Relaxed structures: P-3m1 Pr2O2S(0001) on I-42d CuGaSe2(101)

8 cells of Pr2O2S(0001) on 3 of CuGaSe2(101), with [1-100] along [11-1]; the film is strained by −1.8% and −4.4% in the plane and +3.0% along its normal. The learned potential PET-MAD placed the film on the substrate, for up to three pairs of terminations. DFT then relaxed up to 6 Å on each side of the interface, with the rest of the substrate held and the rest of the film rigid, and the same atoms of each slab alone.

The interface (30 Cu, 30 Ga, 48 O, 48 Pr, 24 S and 60 Se atoms), relaxed in r2SCAN+rVV10:
240
Lattice="-2.7971 6.1885 0 -13.9858 -6.1885 0 0 0 60.48" pbc="T T F"
Se -15.368 -0.883 7.452
Se -9.774 -0.883 7.452
Se -4.179 -0.883 7.452
Se -12.672 -3.274 8.464
Se -9.874 2.914 8.464
Se -4.28 2.914 8.464
Ga -14.379 0.838 8.641
Ga -8.784 0.838 8.641
Ga -3.19 0.838 8.641
Ga -11.201 -1.532 9.237
Ga -5.606 -1.532 9.237
Ga -2.809 4.657 9.237
Se -12.502 0.423 10.016
Se -6.907 0.423 10.016
Se -1.313 0.423 10.016
Cu -13.873 -3.852 10.457
Cu -11.076 2.336 10.457
Cu -5.482 2.336 10.457
Se -15.382 -2.083 11.154
Se -9.787 -2.083 11.154
Se -6.99 4.105 11.154
Cu -14.018 -0.21 11.77
Cu -8.424 -0.21 11.77
Cu -2.829 -0.21 11.77
Se -12.592 -4.522 12.388
Se -9.795 1.666 12.388
Se -4.201 1.666 12.388
Ga -11.189 -2.662 13.029
Ga -8.392 3.527 13.029
Ga -2.797 3.527 13.029
Se -12.609 -0.798 13.653
Se -7.015 -0.798 13.653
Se -4.217 5.39 13.653
Ga -13.986 -5.124 14.277
Ga -11.189 1.065 14.277
Ga -5.594 1.065 14.277
Se -9.79 -3.251 14.92
Se -6.993 2.938 14.92
Se -1.399 2.938 14.92
Cu -13.986 -1.397 15.524
Cu -8.392 -1.397 15.524
Cu -5.594 4.791 15.524
Se -15.363 0.466 16.148
Se -9.768 0.466 16.148
Se -4.174 0.466 16.148
Cu -11.189 -3.859 16.772
Cu -8.392 2.329 16.772
Cu -2.797 2.329 16.772
Se -12.587 -2.006 17.376
Se -6.993 -2.006 17.376
Se -4.196 4.183 17.376
Ga -11.189 -0.133 18.019
Ga -5.594 -0.133 18.019
Ga -2.797 6.055 18.019
Se -12.609 1.73 18.643
Se -7.014 1.73 18.643
Se -1.42 1.73 18.643
Ga -13.986 -2.595 19.267
Ga -8.392 -2.595 19.267
Ga -5.594 3.593 19.267
Se -15.384 -0.722 19.91
Se -9.79 -0.722 19.91
Se -4.196 -0.722 19.91
Cu -13.986 1.131 20.514
Cu -8.392 1.131 20.514
Cu -2.797 1.131 20.514
Se -12.566 -3.194 21.138
Se -9.768 2.994 21.138
Se -4.174 2.994 21.138
Cu -11.189 -1.331 21.762
Cu -5.594 -1.331 21.762
Cu -2.797 4.858 21.762
Se -12.587 0.523 22.366
Se -6.993 0.523 22.366
Se -1.399 0.523 22.366
Ga -13.986 -3.793 23.009
Ga -11.189 2.396 23.009
Ga -5.594 2.396 23.009
Se -15.406 -1.93 23.633
Se -9.812 -1.93 23.633
Se -7.014 4.259 23.633
Ga -13.986 -0.066 24.257
Ga -8.392 -0.066 24.257
Ga -2.797 -0.066 24.257
Se -12.587 -4.382 24.9
Se -9.79 1.806 24.9
Se -4.196 1.806 24.9
Cu -11.189 -2.529 25.505
Cu -8.392 3.66 25.505
Cu -2.797 3.66 25.505
Se -12.566 -0.665 26.128
Se -6.971 -0.665 26.128
Se -4.174 5.523 26.128
Cu -14.025 -4.959 26.748
Cu -11.164 1.167 26.759
Cu -5.573 1.176 26.757
Se -9.745 -3.129 27.277
Se -6.947 3.064 27.299
Se -1.442 3.077 27.39
Ga -14.004 -1.254 27.999
Ga -8.367 -1.298 28.012
Ga -5.577 4.916 28.013
Se -12.556 -5.522 28.558
Se -9.721 0.621 28.581
Se -4.187 0.604 28.622
Ga -11.101 -3.641 29.188
Ga -8.266 2.489 29.22
Ga -2.76 2.451 29.347
Se -6.975 -1.924 29.923
Se -12.532 -1.769 29.872
Se -4.244 4.332 29.984
Cu -5.92 0.18 30.1
Cu -0.254 0.19 30.056
Cu -11.425 0.367 30.119
Se -10.063 -4.336 31.162
Se -7.214 1.775 31.195
Se -1.49 1.786 31.215
Cu -7.922 -3.444 31.488
Cu -13.762 -2.77 31.533
Cu -5.911 3.8 31.529
O -10.054 2.614 33.341
O -6.472 4.203 33.349
O -13.787 -2.807 33.469
O -10.344 -1.252 33.493
O -2.966 5.656 33.477
O -6.818 0.166 33.624
O -3.467 1.836 33.621
O -13.527 0.996 33.797
Pr -2.397 -0.171 34.042
Pr -9.054 0.536 34.028
Pr -5.914 -1.808 34.139
Pr -2.109 3.623 34.102
Pr -12.925 -4.917 34.203
Pr -9.476 -3.307 34.185
Pr -12.528 -0.991 34.214
Pr -5.612 2.058 34.194
S -11.657 -3.051 36.146
S -8.141 -1.525 36.098
S -14.81 -0.791 36.137
S -4.625 -0.003 36.105
S -11.227 0.817 36.112
S -1.154 1.578 36.097
S -7.822 2.347 36.093
S -4.317 3.924 36.087
Pr -13.858 -2.805 38.093
Pr -10.355 -1.255 38.086
Pr -6.861 0.284 38.079
Pr -13.504 1.059 38.081
Pr -3.368 1.837 38.076
Pr -10.011 2.611 38.088
Pr -6.511 4.16 38.081
Pr -3.017 5.701 38.083
O -12.925 -4.847 38.747
O -9.429 -3.3 38.747
O -5.932 -1.752 38.747
O -12.575 -0.979 38.747
O -2.436 -0.205 38.747
O -9.079 0.568 38.747
O -5.582 2.115 38.747
O -2.086 3.663 38.747
O -13.855 -2.817 40.539
O -10.358 -1.27 40.539
O -6.862 0.277 40.539
O -13.505 1.051 40.539
O -3.365 1.824 40.539
O -10.009 2.598 40.539
O -6.512 4.145 40.539
O -3.016 5.692 40.539
Pr -12.924 -4.861 41.203
Pr -9.428 -3.313 41.203
Pr -5.931 -1.766 41.203
Pr -12.574 -0.993 41.203
Pr -2.435 -0.219 41.203
Pr -9.078 0.554 41.203
Pr -5.581 2.101 41.203
Pr -2.085 3.649 41.203
S -11.641 -3.058 43.177
S -8.145 -1.511 43.177
S -14.788 -0.738 43.177
S -4.648 0.036 43.177
S -11.291 0.809 43.177
S -1.152 1.583 43.177
S -7.795 2.357 43.177
S -4.298 3.904 43.177
Pr -13.855 -2.803 45.152
Pr -10.359 -1.256 45.152
Pr -6.862 0.291 45.152
Pr -13.506 1.064 45.152
Pr -3.366 1.838 45.152
Pr -10.009 2.611 45.152
Pr -6.513 4.159 45.152
Pr -3.016 5.706 45.152
O -12.925 -4.847 45.815
O -9.429 -3.3 45.815
O -5.932 -1.752 45.815
O -12.575 -0.979 45.815
O -2.436 -0.205 45.815
O -9.079 0.568 45.815
O -5.582 2.115 45.815
O -2.086 3.663 45.815
O -13.855 -2.817 47.607
O -10.358 -1.27 47.607
O -6.862 0.277 47.607
O -13.505 1.051 47.607
O -3.365 1.824 47.607
O -10.009 2.598 47.607
O -6.512 4.145 47.607
O -3.016 5.692 47.607
Pr -12.928 -4.858 48.299
Pr -9.431 -3.311 48.299
Pr -5.935 -1.764 48.299
Pr -12.578 -0.991 48.299
Pr -2.438 -0.217 48.299
Pr -9.082 0.556 48.299
Pr -5.585 2.104 48.299
Pr -2.089 3.651 48.299
S -11.646 -3.046 50.306
S -8.149 -1.498 50.306
S -14.793 -0.725 50.306
S -4.653 0.049 50.306
S -11.296 0.822 50.306
S -1.157 1.596 50.306
S -7.8 2.369 50.306
S -4.303 3.916 50.306
Pr -13.862 -2.788 52.322
Pr -10.366 -1.241 52.322
Pr -6.869 0.306 52.322
Pr -13.512 1.079 52.322
Pr -3.373 1.853 52.322
Pr -10.016 2.627 52.322
Pr -6.519 4.174 52.322
Pr -3.023 5.721 52.322
O -12.931 -4.837 52.97
O -9.434 -3.29 52.97
O -5.938 -1.743 52.97
O -12.581 -0.97 52.97
O -2.441 -0.196 52.97
O -9.085 0.577 52.97
O -5.588 2.125 52.97
O -2.092 3.672 52.97

The strained slab of P-3m1 Pr2O2S(0001) alone (48 O, 48 Pr and 24 S atoms), relaxed in r2SCAN+rVV10:
120
Lattice="-2.7971 6.1885 0 -13.9858 -6.1885 0 0 0 33.6" pbc="T T F"
O -13.844 -2.791 7.097
O -10.348 -1.244 7.097
O -6.851 0.304 7.097
O -13.494 1.077 7.097
O -3.355 1.851 7.097
O -9.998 2.624 7.097
O -6.501 4.171 7.097
O -3.005 5.718 7.097
Pr -12.913 -4.836 7.754
Pr -9.417 -3.289 7.754
Pr -5.92 -1.742 7.754
Pr -12.564 -0.968 7.754
Pr -2.424 -0.195 7.754
Pr -9.067 0.579 7.754
Pr -5.571 2.126 7.754
Pr -2.074 3.673 7.754
S -11.631 -3.029 9.729
S -8.135 -1.482 9.729
S -14.778 -0.708 9.729
S -4.638 0.066 9.729
S -11.282 0.839 9.729
S -1.142 1.613 9.729
S -7.785 2.386 9.729
S -4.289 3.933 9.729
Pr -13.846 -2.767 11.7
Pr -10.35 -1.22 11.7
Pr -6.853 0.327 11.7
Pr -13.497 1.101 11.7
Pr -3.357 1.875 11.7
Pr -10 2.648 11.7
Pr -6.504 4.195 11.7
Pr -3.007 5.742 11.7
O -12.916 -4.808 12.368
O -9.42 -3.261 12.368
O -5.923 -1.713 12.368
O -12.566 -0.94 12.368
O -2.427 -0.166 12.368
O -9.07 0.607 12.368
O -5.573 2.154 12.368
O -2.077 3.701 12.368
O -13.846 -2.778 14.16
O -10.349 -1.231 14.16
O -6.853 0.316 14.16
O -13.496 1.09 14.16
O -3.356 1.863 14.16
O -10 2.637 14.16
O -6.503 4.184 14.16
O -3.007 5.731 14.16
Pr -12.915 -4.822 14.824
Pr -9.418 -3.275 14.824
Pr -5.922 -1.727 14.824
Pr -12.565 -0.954 14.824
Pr -2.425 -0.18 14.824
Pr -9.069 0.593 14.824
Pr -5.572 2.14 14.824
Pr -2.076 3.687 14.824
S -11.632 -3.019 16.798
S -8.135 -1.472 16.798
S -14.779 -0.699 16.798
S -4.639 0.075 16.798
S -11.282 0.848 16.798
S -1.142 1.622 16.798
S -7.786 2.395 16.798
S -4.289 3.943 16.798
Pr -13.846 -2.764 18.773
Pr -10.35 -1.217 18.773
Pr -6.853 0.33 18.773
Pr -13.497 1.103 18.773
Pr -3.357 1.877 18.773
Pr -10 2.65 18.773
Pr -6.504 4.197 18.773
Pr -3.007 5.745 18.773
O -12.916 -4.808 19.436
O -9.42 -3.261 19.436
O -5.923 -1.713 19.436
O -12.566 -0.94 19.436
O -2.427 -0.166 19.436
O -9.07 0.607 19.436
O -5.573 2.154 19.436
O -2.077 3.701 19.436
O -13.846 -2.778 21.229
O -10.349 -1.231 21.229
O -6.853 0.316 21.229
O -13.496 1.09 21.229
O -3.356 1.863 21.229
O -10 2.637 21.229
O -6.503 4.184 21.229
O -3.007 5.731 21.229
Pr -12.919 -4.819 21.921
Pr -9.422 -3.272 21.921
Pr -5.926 -1.725 21.921
Pr -12.569 -0.952 21.921
Pr -2.429 -0.178 21.921
Pr -9.072 0.595 21.921
Pr -5.576 2.143 21.921
Pr -2.08 3.69 21.921
S -11.637 -3.007 23.927
S -8.14 -1.46 23.927
S -14.784 -0.686 23.927
S -4.644 0.088 23.927
S -11.287 0.861 23.927
S -1.147 1.635 23.927
S -7.791 2.408 23.927
S -4.294 3.955 23.927
Pr -13.853 -2.749 25.943
Pr -10.357 -1.202 25.943
Pr -6.86 0.345 25.943
Pr -13.503 1.118 25.943
Pr -3.364 1.892 25.943
Pr -10.007 2.665 25.943
Pr -6.51 4.213 25.943
Pr -3.014 5.76 25.943
O -12.922 -4.798 26.591
O -9.425 -3.251 26.591
O -5.929 -1.704 26.591
O -12.572 -0.931 26.591
O -2.432 -0.157 26.591
O -9.075 0.616 26.591
O -5.579 2.163 26.591
O -2.083 3.711 26.591

The interface (30 Cu, 30 Ga, 48 O, 48 Pr, 24 S and 60 Se atoms), relaxed in r2SCAN+rVV10:
240
Lattice="-2.7971 6.1885 0 -13.9858 -6.1885 0 0 0 60.48" pbc="T T F"
Se -12.968 1.667 7.429
Se -7.374 1.667 7.429
Se -1.78 1.667 7.429
Cu -14.066 -5.806 8.12
Cu -11.269 0.382 8.12
Cu -5.675 0.382 8.12
Cu -14.308 -3.24 8.715
Cu -8.714 -3.24 8.715
Cu -5.917 2.949 8.715
Se -15.28 -0.962 9.012
Se -9.686 -0.962 9.012
Se -4.092 -0.962 9.012
Ga -13.901 1.01 9.521
Ga -8.307 1.01 9.521
Ga -2.712 1.01 9.521
Se -12.566 -3.348 10.266
Se -9.768 2.841 10.266
Se -4.174 2.84 10.266
Ga -11.184 -1.436 10.862
Ga -5.59 -1.436 10.862
Ga -2.793 4.752 10.862
Se -12.591 0.419 11.501
Se -6.996 0.419 11.501
Se -1.402 0.419 11.501
Cu -13.991 -3.923 12.104
Cu -11.194 2.265 12.104
Cu -5.6 2.265 12.104
Se -15.363 -2.063 12.728
Se -9.768 -2.063 12.728
Se -6.971 4.126 12.728
Cu -13.986 -0.2 13.351
Cu -8.392 -0.199 13.351
Cu -2.797 -0.199 13.351
Se -12.587 -4.535 13.956
Se -9.79 1.654 13.956
Se -4.196 1.654 13.956
Ga -11.189 -2.662 14.599
Ga -8.392 3.527 14.599
Ga -2.797 3.527 14.599
Se -12.609 -0.798 15.223
Se -7.015 -0.798 15.223
Se -4.217 5.39 15.223
Ga -13.986 -5.124 15.847
Ga -11.189 1.065 15.847
Ga -5.594 1.065 15.847
Se -9.79 -3.251 16.49
Se -6.993 2.938 16.49
Se -1.399 2.938 16.49
Cu -13.986 -1.397 17.094
Cu -8.392 -1.397 17.094
Cu -5.594 4.791 17.094
Se -15.363 0.466 17.718
Se -9.768 0.466 17.718
Se -4.174 0.466 17.718
Cu -11.189 -3.859 18.342
Cu -8.392 2.329 18.342
Cu -2.797 2.329 18.342
Se -12.587 -2.006 18.946
Se -6.993 -2.006 18.946
Se -4.196 4.183 18.946
Ga -11.189 -0.133 19.589
Ga -5.594 -0.133 19.589
Ga -2.797 6.055 19.589
Se -12.609 1.73 20.213
Se -7.014 1.73 20.213
Se -1.42 1.73 20.213
Ga -13.986 -2.595 20.837
Ga -8.392 -2.595 20.837
Ga -5.594 3.593 20.837
Se -15.384 -0.722 21.48
Se -9.79 -0.722 21.48
Se -4.196 -0.722 21.48
Cu -13.986 1.131 22.084
Cu -8.392 1.131 22.084
Cu -2.797 1.131 22.084
Se -12.566 -3.194 22.708
Se -9.768 2.994 22.708
Se -4.174 2.994 22.708
Cu -11.189 -1.331 23.332
Cu -5.594 -1.331 23.332
Cu -2.797 4.858 23.332
Se -12.587 0.523 23.936
Se -6.993 0.523 23.936
Se -1.399 0.523 23.936
Ga -13.986 -3.793 24.579
Ga -11.189 2.396 24.579
Ga -5.594 2.396 24.579
Se -15.406 -1.93 25.203
Se -9.812 -1.93 25.203
Se -7.014 4.259 25.203
Ga -13.986 -0.066 25.827
Ga -8.392 -0.066 25.827
Ga -2.797 -0.066 25.827
Se -12.618 -4.404 26.486
Se -9.763 1.807 26.462
Se -4.156 1.827 26.481
Cu -11.245 -2.524 27.045
Cu -8.36 3.655 27.128
Cu -2.709 3.65 27.193
Se -12.617 -0.662 27.682
Se -6.939 -0.62 27.66
Se -4.149 5.538 27.694
Cu -11.105 1.1 28.32
Cu -13.936 -4.991 28.436
Cu -5.428 1.121 28.389
Se -9.641 -3.132 28.705
Se -6.848 3.036 28.886
Se -1.405 2.967 29.137
Ga -8.463 -1.097 29.462
Ga -14.045 -1.251 29.585
Ga -2.758 -1.191 29.597
Ga -11.437 -3.594 30.126
Ga -8.781 2.692 30.171
Se -9.883 0.634 30.334
Se -4.272 0.5 30.384
Se -15.418 0.595 30.389
Se -12.189 -1.599 31.034
Ga -2.911 2.361 31.095
Se -7.174 -1.837 31.289
Se -4.019 4.46 31.316
O -2.625 2.047 32.95
O -12.951 1.292 33.435
O -9.818 -1.066 33.539
O -6.338 0.601 33.521
O -16.399 -0.272 33.626
O -9.406 2.754 33.623
O -6.087 4.382 33.63
O -13.353 -2.624 33.675
Pr -5.09 2.373 34.049
Pr -8.863 -3.101 34.087
Pr -12.022 -0.768 34.116
Pr -1.855 -0.054 34.051
Pr -12.345 -4.633 34.177
Pr -15.495 -2.298 34.209
Pr -5.452 -1.501 34.161
Pr -8.544 0.747 34.202
S -4.076 0.34 36.043
S -14.646 -4.404 36.1
S -11.075 -2.833 36.122
S -7.603 -1.292 36.141
S -14.233 -0.499 36.136
S -10.769 1.033 36.127
S -7.221 2.594 36.125
S -3.764 4.113 36.074
Pr -13.305 -2.563 38.074
Pr -9.817 -1.018 38.08
Pr -16.457 -0.241 38.079
Pr -6.319 0.536 38.072
Pr -12.956 1.308 38.081
Pr -2.823 2.077 38.08
Pr -9.465 2.848 38.075
Pr -5.973 4.399 38.071
O -12.38 -4.604 38.745
O -8.884 -3.057 38.745
O -15.527 -2.284 38.745
O -5.388 -1.51 38.745
O -12.031 -0.737 38.745
O -1.891 0.037 38.745
O -8.534 0.811 38.745
O -5.038 2.358 38.745
O -13.31 -2.575 40.537
O -9.814 -1.028 40.537
O -16.457 -0.254 40.537
O -6.317 0.519 40.537
O -12.96 1.293 40.537
O -2.821 2.067 40.537
O -9.464 2.84 40.537
O -5.968 4.387 40.537
Pr -12.379 -4.618 41.201
Pr -8.883 -3.071 41.201
Pr -15.526 -2.298 41.201
Pr -5.386 -1.524 41.201
Pr -12.03 -0.75 41.201
Pr -1.89 0.023 41.201
Pr -8.533 0.797 41.201
Pr -5.037 2.344 41.201
S -14.593 -4.363 43.175
S -11.096 -2.816 43.175
S -7.6 -1.269 43.175
S -14.243 -0.495 43.175
S -4.104 0.278 43.175
S -10.747 1.052 43.175
S -7.25 2.599 43.175
S -3.754 4.146 43.175
Pr -13.311 -2.561 45.15
Pr -9.814 -1.014 45.15
Pr -16.457 -0.24 45.15
Pr -6.318 0.533 45.15
Pr -12.961 1.307 45.15
Pr -2.821 2.08 45.15
Pr -9.465 2.854 45.15
Pr -5.968 4.401 45.15
O -12.38 -4.604 45.814
O -8.884 -3.057 45.814
O -15.527 -2.284 45.814
O -5.388 -1.51 45.814
O -12.031 -0.737 45.814
O -1.891 0.037 45.814
O -8.534 0.811 45.814
O -5.038 2.358 45.814
O -13.31 -2.575 47.606
O -9.814 -1.028 47.606
O -16.457 -0.254 47.606
O -6.317 0.519 47.606
O -12.96 1.293 47.606
O -2.821 2.067 47.606
O -9.464 2.84 47.606
O -5.968 4.387 47.606
Pr -12.383 -4.616 48.298
Pr -8.887 -3.069 48.298
Pr -15.53 -2.295 48.298
Pr -5.39 -1.522 48.298
Pr -12.034 -0.748 48.298
Pr -1.894 0.025 48.298
Pr -8.537 0.799 48.298
Pr -5.041 2.346 48.298
S -14.598 -4.35 50.305
S -11.101 -2.803 50.305
S -7.605 -1.256 50.305
S -14.248 -0.483 50.305
S -4.108 0.291 50.305
S -10.752 1.064 50.305
S -7.255 2.612 50.305
S -3.759 4.159 50.305
Pr -13.317 -2.546 52.321
Pr -9.821 -0.999 52.321
Pr -16.464 -0.225 52.321
Pr -6.324 0.548 52.321
Pr -12.968 1.322 52.321
Pr -2.828 2.095 52.321
Pr -9.471 2.869 52.321
Pr -5.975 4.416 52.321
O -12.386 -4.595 52.968
O -8.89 -3.048 52.968
O -15.533 -2.274 52.968
O -5.393 -1.501 52.968
O -12.036 -0.727 52.968
O -1.897 0.046 52.968
O -8.54 0.82 52.968
O -5.044 2.367 52.968
